Relaxed structures: Pa-3 PtP2(100) on P-4m2 InGaAs2(001) [zincblende (100)]

1 cell of PtP2(100) on 2 of InGaAs2(001), with [001] along [110]; the film is strained by +2.2% and +2.2% in the plane and −0.7% along its normal. The learned potential PET-MAD placed the film on the substrate, for up to three pairs of terminations. DFT then relaxed up to 6 Å on each side of the interface, with the rest of the substrate held and the rest of the film rigid, and the same atoms of each slab alone.

The interface (16 As, 8 Ga, 8 In, 32 P and 16 Pt atoms), relaxed in r2SCAN+rVV10:
80
Lattice="4.1287 4.1287 0 -4.1287 4.1287 0 0 0 57.6" pbc="T T F"
Ga -2.064 6.188 6.719
As -2.066 3.893 6.751
As 2.061 4.356 6.75
In -0.003 4.122 8.442
In -0.003 8.253 8.438
As -0.003 2.058 10.059
As 0.005 6.189 10.06
Ga -2.064 2.064 11.413
Ga 2.064 2.064 11.413
As -2.064 4.129 12.776
As 2.064 4.129 12.776
In 0 0 14.377
In 0 4.129 14.377
As 0 2.064 15.979
As 0 6.193 15.979
Ga -2.064 2.064 17.342
Ga 2.064 2.064 17.342
As -2.064 4.129 18.705
As 2.064 4.129 18.705
In 0 0 20.306
In 0 4.129 20.306
As 0 2.064 21.908
As 0 6.193 21.908
Ga -2.064 2.064 23.271
Ga 2.064 2.064 23.271
As -1.991 4.115 24.629
As 2.142 4.142 24.642
In -4.014 4.015 26.253
In 0.087 4.082 26.256
As -0.27 1.978 27.75
As -0.693 6.166 27.743
Ga 1.651 5.819 28.722
P 0.631 1.856 29.909
P -0.453 6.969 30.002
Pt -2.506 3.865 30.526
Pt 1.654 3.963 30.534
P -1.308 1.873 31.096
P -0.457 5.021 31.073
P 1.624 2.98 32.766
P -3.44 3.909 32.772
Pt -0.443 1.842 33.369
Pt -0.456 5.963 33.362
P -1.605 3.901 33.973
P 1.614 4.821 33.969
P 0.459 1.834 35.581
P -0.454 6.872 35.582
Pt -2.516 3.897 36.197
Pt 1.613 3.897 36.197
P -1.362 1.833 36.811
P -0.45 5.051 36.811
P 1.616 2.985 38.417
P -3.426 3.898 38.418
Pt -0.451 1.834 39.033
Pt -0.452 5.961 39.033
P -1.606 3.898 39.649
P 1.611 4.808 39.648
P 0.459 1.834 41.256
P -0.454 6.872 41.257
Pt -2.516 3.897 41.872
Pt 1.613 3.897 41.872
P -1.362 1.833 42.486
P -0.45 5.051 42.486
P 1.616 2.985 44.092
P -3.426 3.898 44.093
Pt -0.451 1.834 44.708
Pt -0.452 5.961 44.708
P -1.606 3.898 45.324
P 1.611 4.808 45.323
P 0.475 1.833 46.935
P -0.453 6.89 46.934
Pt -2.522 3.9 47.528
Pt 1.614 3.892 47.528
P -1.378 1.833 48.109
P -0.453 5.038 48.11
P 1.637 2.992 49.874
P -3.429 3.924 49.875
Pt -0.481 1.885 50.249
Pt -0.405 5.935 50.251
P -1.451 3.932 50.873
P 1.644 4.965 50.881

The strained slab of Pa-3 PtP2(100) alone (32 P and 16 Pt atoms), relaxed in r2SCAN+rVV10:
48
Lattice="4.1287 4.1287 0 -4.1287 4.1287 0 0 0 34.56" pbc="T T F"
P 0.696 1.961 6.833
P -0.324 7.107 6.832
Pt -2.46 4.024 7.506
Pt 1.74 3.954 7.505
P -1.261 1.935 7.883
P -0.349 5.151 7.884
P 1.629 2.992 9.586
P -3.422 3.911 9.587
Pt -0.439 1.861 10.181
Pt -0.424 5.972 10.183
P -1.577 3.912 10.79
P 1.629 4.837 10.789
P 0.469 1.843 12.409
P -0.444 6.881 12.409
Pt -2.506 3.907 13.025
Pt 1.623 3.906 13.024
P -1.352 1.842 13.639
P -0.44 5.06 13.639
P 1.626 2.995 15.245
P -3.416 3.907 15.246
Pt -0.441 1.843 15.861
Pt -0.442 5.97 15.861
P -1.596 3.907 16.477
P 1.621 4.817 16.476
P 0.469 1.843 18.084
P -0.444 6.881 18.085
Pt -2.506 3.907 18.7
Pt 1.623 3.906 18.699
P -1.352 1.842 19.314
P -0.44 5.06 19.314
P 1.626 2.995 20.92
P -3.416 3.907 20.921
Pt -0.441 1.843 21.536
Pt -0.442 5.97 21.536
P -1.596 3.907 22.152
P 1.621 4.817 22.15
P 0.485 1.843 23.762
P -0.443 6.899 23.762
Pt -2.512 3.91 24.356
Pt 1.624 3.902 24.355
P -1.368 1.843 24.936
P -0.443 5.047 24.937
P 1.647 3.001 26.702
P -3.419 3.933 26.703
Pt -0.471 1.894 27.077
Pt -0.395 5.944 27.078
P -1.441 3.941 27.701
P 1.654 4.974 27.709

The interface (16 As, 8 Ga, 8 In, 32 P and 16 Pt atoms), relaxed in r2SCAN+rVV10:
80
Lattice="4.1287 4.1287 0 -4.1287 4.1287 0 0 0 57.6" pbc="T T F"
In 0 0.005 6.764
As 0.001 2.473 7.014
As 0.002 5.793 7.016
Ga -2.065 2.064 8.465
Ga 2.063 2.063 8.465
As -2.076 4.127 9.863
As 2.077 4.128 9.861
In 0 0 11.46
In 0 4.129 11.46
As 0 2.064 13.061
As 0 6.193 13.061
Ga -2.064 2.064 14.424
Ga 2.064 2.064 14.424
As -2.064 4.129 15.787
As 2.064 4.129 15.787
In 0 0 17.389
In 0 4.129 17.389
As 0 2.064 18.99
As 0 6.193 18.99
Ga -2.064 2.064 20.353
Ga 2.064 2.064 20.353
As -2.064 4.129 21.716
As 2.064 4.129 21.716
In 0 0 23.318
In 0 4.129 23.318
As 0.036 2.092 24.931
As 0.051 6.166 24.919
Ga -2.03 2.076 26.334
Ga -1.997 6.106 26.285
As 2.204 4.069 27.605
As -2.732 4.16 27.624
In -0.207 3.743 28.478
P 2.834 3.914 29.881
P -2.386 4.902 29.937
Pt -0.275 1.866 30.496
Pt -0.307 5.944 30.475
P -2.381 2.949 31.006
P 0.878 3.928 31.046
P -0.305 0.903 32.724
P -1.244 5.96 32.721
Pt -2.387 3.887 33.31
Pt 1.754 3.896 33.319
P -0.318 2.745 33.92
P 0.591 5.955 33.92
P 2.655 3.884 35.53
P -2.387 4.793 35.531
Pt -0.32 1.818 36.146
Pt -0.32 5.947 36.146
P -2.383 2.972 36.76
P 0.834 3.883 36.761
P -0.317 0.907 38.367
P -1.231 5.948 38.367
Pt -2.385 3.882 38.982
Pt 1.745 3.884 38.983
P -0.322 2.729 39.597
P 0.59 5.948 39.599
P 2.655 3.884 41.205
P -2.387 4.793 41.206
Pt -0.32 1.818 41.821
Pt -0.32 5.947 41.821
P -2.383 2.972 42.435
P 0.834 3.883 42.436
P -0.317 0.907 44.042
P -1.231 5.948 44.042
Pt -2.385 3.882 44.657
Pt 1.745 3.884 44.658
P -0.322 2.729 45.272
P 0.59 5.948 45.274
P 2.671 3.883 46.884
P -2.386 4.811 46.884
Pt -0.319 1.814 47.477
Pt -0.326 5.95 47.477
P -2.386 2.959 48.059
P 0.817 3.883 48.058
P -0.296 0.913 49.823
P -1.233 5.974 49.824
Pt -2.338 3.856 50.2
Pt 1.715 3.935 50.198
P -0.289 2.886 50.83
P 0.745 5.982 50.823
